Relaxed structures: amorphous Si66Mg19Zr15 oxynitride with 12% N

A learned potential made each cell by melting and quenching, and DFT then relaxed it at 0 K.

A cell of the glass, with its volume free (Mg7N8O57Si25Zr6), relaxed in r2SCAN+rVV10:
103
Lattice="10.9479 0 0 0 10.9479 0 0 0 10.9479" pbc="T T T"
O 4.019 6.946 0.027
Zr 7.541 0.728 0.23
Si 4.578 2.404 0.241
Mg 1.488 1.509 0.293
O 10.809 8.121 0.315
O 8.143 9.78 0.348
Si 5.548 6.646 0.648
Si 1.018 9.247 0.638
O 0.485 10.747 0.625
O 3.513 1.268 0.655
Si 5.567 9.655 0.951
O 2.07 3.562 1.227
O 6.148 8.125 1.184
Zr 8.932 8.238 1.244
O 3.991 9.656 1.257
Si 10.064 2.63 1.509
O 1.682 6.162 1.55
O 8.909 1.463 1.563
O 4.906 2.978 1.745
O 6.128 0.001 1.766
O 5.191 5.645 1.918
O 9.632 4.095 2.013
O 8.504 6.443 2.071
O 1.628 9.022 2.19
N 0.42 1.958 2.337
O 7.154 4.06 2.323
Mg 4.331 0.973 2.437
Mg 10.473 0.162 2.485
Si 5.587 4.199 2.577
Si 3.204 9.339 2.637
Si 1.595 3.05 2.731
Si 8.445 4.964 2.712
O 9.714 9.243 2.676
O 3.933 7.966 3.026
Si 1.7 5.786 3.117
O 1.034 4.373 3.485
O 2.905 2.513 3.594
O 3.213 5.654 3.718
N 3.397 10.619 3.655
Mg 0.106 8.829 4.006
O 5.142 3.796 4.095
O 0.956 6.907 4.053
Si 4.027 6.956 4.249
O 8.368 5.002 4.316
O 0.223 10.811 4.374
Si 3.909 2.982 4.835
O 5.431 6.844 4.976
Si 3.808 10.783 5.257
O 3.048 7.59 5.443
N 4.419 1.479 5.561
Si 0.817 0.475 5.712
Si 1.456 7.195 5.657
O 0.664 2.082 5.903
O 3.183 3.963 5.888
Si 8.711 5.096 5.899
O 4.712 9.598 5.88
O 10.07 4.191 6.002
N 0.494 8.464 5.957
O 9.039 6.676 6.153
O 2.346 10.905 6.166
O 1.523 5.882 6.594
Si 10.397 2.801 6.739
O 9.085 1.833 6.821
Zr 5.106 7.73 6.81
O 7.677 4.594 7.043
Si 2.87 5.065 7.051
O 0.144 10.882 7.137
Si 4.966 1.48 7.218
Si 10.756 9.236 7.24
O 6.572 1.519 7.289
N 9.064 9.169 7.266
O 4.108 6.031 7.387
Si 8.528 7.566 7.434
Zr 8.112 0.073 7.594
O 6.921 7.243 7.583
O 4.405 2.83 7.934
O 6.514 9.791 7.93
Mg 7.772 2.913 8.03
N 4.256 0.253 8.15
O 10.783 3.147 8.281
O 2.354 4.259 8.402
Zr 2.242 10.656 8.438
O 0.627 8.949 8.606
N 4.066 8.632 8.667
O 9.169 6.906 8.796
Si 5.164 9.951 8.8
Si 3.077 2.863 8.867
Mg 7.593 5.641 8.994
N 2.067 1.55 9.168
O 8.334 0.889 9.337
O 8.625 3.986 9.525
O 2.04 6.767 9.542
Mg 0.063 7.145 9.451
Si 10.212 3.77 9.664
Si 3.179 7.87 9.871
O 0.189 5.067 10.117
O 3.758 3.543 10.28
O 5.706 10.13 10.341
O 6.507 6.048 10.511
O 2.273 9.137 10.506
O 5.993 1.999 10.553
O 10.554 2.684 10.866
Zr 2.114 5.12 10.861

A cell of the glass, with its volume free (Mg7N8O57Si25Zr6), relaxed in r2SCAN+rVV10:
103
Lattice="10.9212 0 0 0 10.9212 0 0 0 10.9212" pbc="T T T"
O 1.197 1.718 0.015
O 4.729 5.855 0.147
Si 2.171 3.03 0.267
N 7.137 3.527 0.319
O 9.417 1.473 0.383
O 2.204 6.334 0.373
Mg 0.12 0.228 0.685
N 6.73 8.314 0.685
Mg 5.096 4.072 0.912
O 3.553 2.975 0.987
O 0.999 3.987 1.006
O 8.172 5.942 1.02
Si 3.679 6.662 1.056
O 3.736 8.336 1.068
N 9.534 8.319 1.249
Si 8.008 7.501 1.422
O 1.172 9.679 1.428
N 6.88 1.332 1.689
Si 7.234 3.027 1.929
Si 2.554 9.059 1.994
Mg 5.652 8.61 2.394
Si 0.863 4.764 2.461
O 10.909 6.114 2.478
O 8.666 3.3 2.605
O 4.22 6.41 2.641
O 6.047 3.807 2.671
Zr 0.006 8.078 2.843
O 3.535 10.1 2.776
O 7.447 7.519 3.004
O 1.998 7.914 2.964
Si 6.148 0.786 3.066
O 4.596 1.452 3.15
O 2.298 4.972 3.132
O 1.826 1.129 3.275
O 10.127 1.242 3.497
O 0.163 3.685 3.453
O 6.245 10.161 3.529
Si 3.312 0.571 3.584
Si 9.77 2.823 3.625
Si 3.458 5.699 4.011
Si 0.556 0.66 4.227
Mg 5.393 3.092 4.318
O 6.74 1.533 4.419
O 9.659 8.04 4.41
O 0.533 9.986 4.372
Si 8.163 7.449 4.484
O 8.338 5.847 4.839
N 4.301 4.575 4.945
O 9.22 3.243 5.141
O 2.973 6.792 5.124
O 3.493 0.435 5.169
O 7.247 8.442 5.404
O 0.69 1.439 5.639
Zr 7.212 10.749 5.629
Si 9.203 4.8 5.7
O 10.698 5.283 6.084
O 8.98 0.285 6.187
Mg 0.679 9.397 6.244
Si 4.034 4.388 6.59
O 4.985 8.435 6.622
Si 3.363 0.056 6.738
O 2.61 9.557 6.772
Zr 3.212 7.537 6.95
O 0.854 7.604 6.895
O 6.975 1.495 6.964
Mg 8.745 2.321 6.961
O 4.933 3.057 7.018
O 2.493 3.944 6.957
O 8.377 4.426 7.09
O 7.01 6.686 7.081
Si 6.493 8.225 7.15
O 4.846 0.318 7.332
Si 0.847 1.32 7.268
Si 0.047 6.296 7.37
O 7.407 9.611 7.426
O 2.434 1.106 7.546
O 4.315 5.711 7.53
O 0.089 10.813 7.632
Si 5.584 1.754 7.744
O 9.454 6.614 7.87
Si 8.018 5.814 8.001
N 0.309 2.723 8.063
Si 1.555 3.942 8.268
Zr 9.059 10.497 8.4
N 0.981 5.533 8.604
O 8.884 1.541 8.854
O 6.078 8.167 8.905
O 2.865 7.429 9.011
Mg 5.306 6.267 9.226
O 5.813 1.891 9.315
N 7.216 5.536 9.39
O 8.645 8.389 9.573
O 2.347 3.615 9.658
Si 1.632 6.704 9.77
O 7.313 10.428 9.902
O 0.314 7.632 10.049
Zr 10.383 2.676 10.096
Si 7.059 8.798 10.062
O 10.308 10.093 10.1
O 9.499 4.391 10.251
Zr 7.354 1.445 10.576
Si 10.006 8.545 10.553
Si 7.998 4.889 10.701

A cell of the glass, with its volume free (Mg7N8O55Si25Zr5), relaxed in r2SCAN+rVV10:
100
Lattice="10.8414 0 0 0 10.8414 0 0 0 10.8414" pbc="T T T"
O 8.281 6.925 0.177
Si 7.27 8.127 0.529
O 1.17 8.941 0.479
Si 8.29 5.396 0.695
O 5.429 0.085 0.795
Si 10.274 3.297 0.791
O 8.017 9.592 0.812
Si 7.558 2.638 0.859
O 9.913 5.039 0.988
O 3.471 7.924 0.964
Si 2.225 1.041 1.055
O 3.559 2.005 1.143
Si 0.797 5.373 1.125
O 0.971 3.704 1.155
O 4.509 5.56 1.182
O 6.038 7.779 1.451
O 2.871 10.46 1.543
Si 2.356 8.935 1.605
O 9.084 2.614 1.657
Si 5.003 1.295 1.799
N 6.175 2.56 1.776
Si 4.624 7.006 1.778
O 7.449 5.372 2.042
Mg 4.419 3.899 2.107
O 1.07 1.34 2.171
Si 8.515 10 2.387
O 10.105 10.309 2.515
O 1.083 5.928 2.599
O 8.232 8.473 2.894
O 7.677 0.283 3.122
O 2.001 8.499 3.104
Si 0.266 0.492 3.3
O 2.902 4.101 3.353
O 4.491 7.217 3.392
N 4.769 1.115 3.459
Si 6.994 5.073 3.546
O 5.57 4.398 3.767
Si 1.604 4.938 3.808
O 0.293 4.014 4.117
O 8.198 4.152 4.146
O 10.251 1.513 4.205
Zr 6.564 1.686 4.173
O 7.059 6.537 4.281
O 1.313 10.598 4.307
Si 7.939 7.895 4.366
Si 2.046 9.157 4.613
Mg 3.959 4.7 4.914
O 9.383 7.804 5.014
Si 10.809 2.764 5.077
O 2.102 5.725 5.124
Mg 4.147 0.37 5.185
Zr 5.007 7.815 5.229
O 6.889 8.806 5.191
N 3.542 9.238 5.403
O 1.061 8.314 5.626
Si 8.248 3.976 5.785
N 6.099 0.745 5.921
O 1.288 2.328 5.861
O 6.819 3.23 5.942
O 9.607 3.153 6.089
O 4.792 6.05 6.159
Si 10.381 8.211 6.222
O 8.287 5.405 6.495
O 3.442 3.655 6.552
O 9.888 9.689 6.721
Mg 1.541 6.46 6.801
Mg 6.981 9.998 6.764
O 3.286 0.991 6.908
Si 2.484 2.397 6.955
N 10.493 6.963 7.31
O 5.587 8.636 7.498
Zr 6.199 2.081 7.601
Si 9.054 6.229 7.687
Zr 4.361 5.121 7.936
Mg 3.854 10.136 7.857
O 7.919 7.4 8.005
O 10.584 0.996 8.138
O 8.017 2.737 8.223
Si 9.752 10.438 8.169
O 2.769 6.226 8.295
O 1.75 2.669 8.407
O 8.14 10.516 8.379
Si 6.4 7.648 8.515
O 5.106 3.383 8.571
O 5.456 0.367 8.66
O 9.25 5.11 8.839
O 5.652 6.319 8.943
O 2.449 9.29 9.096
Si 0.592 1.871 9.238
Si 8.798 3.613 9.299
O 10.571 9.619 9.321
Mg 2.491 7.324 9.89
O 6.594 8.566 9.91
N 10.247 2.877 9.984
Si 1.202 9.903 9.973
Zr 6.674 10.739 10.12
N 1.392 0.768 10.369
O 7.732 1.425 10.64
N 7.823 4.029 10.672
O 1.297 6.16 10.746

A cell of the glass, with its volume free (Mg7N6O54Si23Zr5), relaxed in r2SCAN+rVV10:
95
Lattice="10.6615 0 0 0 10.6615 0 0 0 10.6615" pbc="T T T"
O 2.829 5.5 0.308
O 3.235 0.974 0.356
Zr 4.88 6.585 0.406
Mg 6.905 0.433 0.514
O 8.606 5.44 0.721
Si 9.57 6.746 0.752
O 0.441 6.292 0.916
O 6.506 7.527 1.071
Si 8.409 3.89 1.16
O 5.312 10.174 1.379
Si 4.369 0.818 1.486
O 5.414 2.081 1.558
O 9.829 3.316 1.63
Si 1.762 5.647 1.596
O 1.11 1.579 2.038
N 9.122 7.807 1.996
O 5.074 5.467 2.163
N 7.253 3.843 2.438
O 1.512 4.289 2.441
Si 7.455 7.686 2.354
O 7.708 1.193 2.522
Si 0.484 3.033 2.512
O 0.632 9.366 2.463
Si 6.563 2.308 2.716
O 2.322 6.683 2.717
O 3.813 0.618 3.044
Si 6.34 5.133 3.085
Si 10.03 8.669 3.167
Mg 4.943 9.426 3.216
O 7.426 6.329 3.27
Zr 1.818 -0.001 3.429
O 6.84 8.791 3.372
Mg 9.37 1.094 3.795
O 8.981 9.768 3.777
O 10.602 2.785 3.995
O 3.006 8.854 3.96
O 5.774 2.41 4.133
Si 2.78 7.241 4.189
O 10.52 7.755 4.446
O 4.278 6.687 4.45
O 0.446 0.315 4.697
Si 7.538 9.745 4.714
O 6.124 5.003 4.792
O 5.892 10.23 4.877
Zr 4.8 1.163 5.272
O 8.119 0.6 5.43
O 2.81 1.028 5.398
Mg 8.056 5.027 5.541
O 10.061 5.391 5.521
Si 5.117 6.014 5.644
N 1.945 6.562 5.601
O 8.393 3.154 5.697
Mg 10.355 3.526 5.722
Si 0.235 6.755 5.661
O 7.898 8.657 5.876
O 5.795 7.276 6.383
Si 8.584 1.759 6.5
Zr 1.303 0.689 6.683
O 10.243 1.789 6.705
N 4.196 5.171 6.819
O 1.12 9.421 6.832
Si 7.247 7.662 6.979
Si 2.745 6.103 7.12
O 7.994 6.235 7.069
O 5.24 1.485 7.17
O 10.602 7.2 7.272
O 3.257 7.4 7.886
Si 0.39 8.636 8.014
N 7.953 1.728 8.06
O 6.161 3.649 8.125
O 1.842 5.278 8.245
Si 6.309 2.014 8.312
Si 4.916 4.63 8.333
Mg 9.399 5.83 8.356
O 7.28 8.366 8.439
O 9.699 9.395 8.443
O 2.011 1.335 8.464
O 9.519 3.958 8.519
O 3.69 9.834 8.488
Mg 3.931 0.911 9.085
O 3.749 3.801 9.132
Si 3.07 8.52 9.058
Si 8.978 2.611 9.205
O 5.375 5.821 9.332
O 1.401 8.495 9.27
Si 8.505 8.839 9.419
Si 2.336 4.474 9.642
O 5.8 1.31 9.654
O 9.994 1.497 9.781
O 9.262 7.347 9.892
Zr 1.218 1.626 10.381
N 1.254 3.516 10.365
O 7.988 2.999 10.518
O 3.699 8.031 10.483
O 8.109 9.766 10.597

A cell of the glass, with its volume free (Mg7N8O55Si24Zr6), relaxed in r2SCAN+rVV10:
100
Lattice="11.0018 0 0 0 11.0018 0 0 0 11.0018" pbc="T T T"
O 6.251 9.032 0.024
Mg 8.031 0.237 0.134
O 2.802 0.338 0.205
O 0.169 1.369 0.156
Zr 3.648 4.849 0.235
Si 3.719 1.653 0.488
Si 1.038 2.811 0.563
N 2.704 2.971 0.63
N 5.959 4.158 0.551
O 2.139 6.164 0.696
O 9.457 4.585 0.754
O 7.405 6.718 0.897
O 10.883 7.642 0.949
Mg 4.634 8.404 0.936
O 2.303 8.785 0.987
O 4.837 6.406 1.113
O 6.792 1.494 1.185
Si 6.26 5.598 1.38
Si 1.402 7.382 1.451
N 9.352 10.358 1.475
Zr 8.951 8.463 1.801
O 4.409 1.358 1.941
O 0.436 2.944 2.056
Zr 10.528 0.767 2.361
Si 5.901 1.427 2.562
Zr 9.865 4.222 2.719
N 4.484 9.299 2.696
O 9.225 2.281 2.842
O 7.239 8.778 2.811
O 1.263 10.848 2.802
O 6.476 5.342 2.969
O 1.618 7.592 3.031
O 9.149 6.361 3.066
Zr 2.559 9.394 3.285
O 6.375 0.167 3.397
O 6.16 2.754 3.395
Si 5.952 9.575 3.443
Si 6.759 4.122 3.998
N 0.492 4.961 4.135
O 9.683 8.541 4.095
O 9.754 0.24 4.312
O 8.355 4.03 4.283
Si 8.902 7.06 4.478
Mg 9.033 2.099 4.845
O 5.927 9.364 5.093
Si 9.712 9.866 5.077
O 7.498 7.361 5.171
O 2.994 9.704 5.188
O 10.978 2.477 5.32
Si 0.903 3.765 5.296
O 5.981 4.255 5.393
Si 0.322 6.04 5.437
O 2.481 3.369 5.464
O 4.299 1.232 5.671
O 9.742 6.416 5.73
O 1.025 7.411 5.941
Si 7.08 8.719 6.015
O 8.458 9.68 6.085
O 0.045 9.872 6.059
Si 3.446 10.883 6.129
Si 3.121 2.19 6.343
O 2.098 0.865 6.41
O 0.527 4.838 6.611
Mg 0.051 1.028 6.684
O 8.928 1.53 6.766
Si 6.446 4.53 6.919
Si 0.579 8.593 6.989
O 8.08 4.456 7.08
O 5.836 5.978 7.179
O 4.083 10.311 7.507
N 6.876 8.509 7.646
Mg 9.77 5.255 7.664
O 1.914 8.93 7.797
O 3.423 2.586 7.856
N 6.05 3.284 8.002
O 10.389 8.351 8.046
Si 5.852 7.273 8.108
O 4.273 7.683 8.104
Zr 8.121 2.607 8.18
Si 3.453 9.032 8.262
Mg 8.645 9.337 8.397
O 0.44 1.036 8.529
Si 4.6 3.112 8.849
O 9.551 3.678 9.081
O 3.982 4.561 9.363
O 10.26 5.99 9.469
O 6.36 6.778 9.576
O 9.294 10.912 9.594
Si 10.851 0.371 9.809
O 3.38 9.269 9.864
Mg 10.504 7.818 9.987
O 7.579 2.041 10.064
O 0.71 9.962 10.24
N 4.868 2.064 10.253
Si 10.161 4.6 10.29
O 8.622 8.307 10.337
O 0.638 3.97 10.522
Si 7.116 7.748 10.62
Si 2.232 9.919 10.806
Si 6.353 2.613 10.998

A cell of the glass, with its volume free (Mg7N8O57Si25Zr6), relaxed in r2SCAN+rVV10:
103
Lattice="10.997 0 0 0 10.997 0 0 0 10.997" pbc="T T T"
O 2.126 6.369 0.071
Si 9.987 5.512 0.316
Si 1.721 0.796 0.373
O 5.234 6.189 0.548
O 6.864 8.332 0.512
O 4.375 8.764 0.623
O 2.96 1.875 0.67
Si 1.711 4.904 0.659
O 0.2 1.313 0.763
N 0.111 8.057 0.763
O 6.692 10.954 0.984
Si 5.475 7.669 1.083
N 2.084 10.363 1.151
O 8.966 6.308 1.343
Zr 9.062 8.456 1.282
O 0.218 5.128 1.418
O 6.135 2.421 1.642
Si 3.514 9.65 1.699
Zr 4.247 3.014 1.845
Si 10.163 0.834 1.909
O 8.672 1.457 1.891
O 2.613 4.453 1.96
O 10.101 10.207 2.012
Si 7.056 1.136 2.051
Zr 0.902 9.055 2.356
O 4.464 10.575 2.573
O 5.606 7.413 2.666
O 2.846 8.487 2.682
Mg 10.054 5.983 3.024
O 10.961 1.148 3.303
O 10.263 7.986 3.26
N 7.87 8.78 3.3
O 3.688 1.85 3.441
O 6.695 0.746 3.588
O 4.871 4.026 3.845
Mg 1.829 4.852 3.812
Si 6.411 8.15 3.869
O 10.818 4.556 4.058
Si 9.254 8.877 4.274
Zr 4.949 0.162 4.431
Mg 3.213 8.444 4.605
O 5.264 9.039 4.623
O 1.098 9.308 4.621
Si 3.932 2.934 4.687
Si 10.354 0.871 4.772
O 2.441 6.522 4.806
O 9.526 10.435 4.825
Mg 6.415 4.776 4.911
O 6.813 6.86 4.926
O 9.624 2.237 5.172
N 2.5 3.564 5.238
Si 9.983 3.862 5.291
O 3.159 10.501 5.374
O 9.291 7.811 5.531
O 4.846 1.977 5.619
N 8.544 4.646 5.567
Si 1.597 10.363 5.717
O 0.626 0.702 5.817
Si 7.848 7.39 6.151
Si 2.808 6.323 6.363
O 4.364 5.853 6.471
O 0.041 3.941 6.568
O 7.244 8.811 6.55
Si 1.686 3.748 6.661
O 2.762 7.862 6.945
N 6.358 4.212 6.978
Si 7.92 4.803 7.127
O 5.548 10.936 7.083
O 1.966 5.286 7.291
O 7.667 1.514 7.439
Mg 5.711 2.173 7.355
O 7.877 6.433 7.427
O 1.448 10.029 7.356
Si 4.994 4.899 7.634
Zr 7.506 10.384 7.642
O 1.802 2.628 7.838
Mg 0.64 0.905 8.114
O 4.148 3.588 8.056
Si 2.361 8.894 8.152
O 9.337 10.956 8.373
Si 8.903 1.541 8.547
O 8.662 4.251 8.503
O 10.31 2.284 8.551
Si 4.913 10.685 8.601
O 3.687 9.633 8.679
Mg 10.908 4.183 8.915
O 4.531 1.199 9.044
O 5.077 5.809 8.989
O 1.488 8.205 9.289
N 6.337 10.107 9.351
Zr 3.067 2.605 9.526
O 1.772 0.874 9.74
O 8.048 2.077 9.871
N 10.675 6.086 9.901
Si 8.142 3.686 9.979
O 1.555 3.878 10.387
O 6.814 4.439 10.401
Si 5.34 5.084 10.406
Si 0.825 7.239 10.442
O 4.326 3.881 10.808
O 8.679 9.715 10.758
Si 7.074 9.893 10.833
O 9.343 4.045 10.983
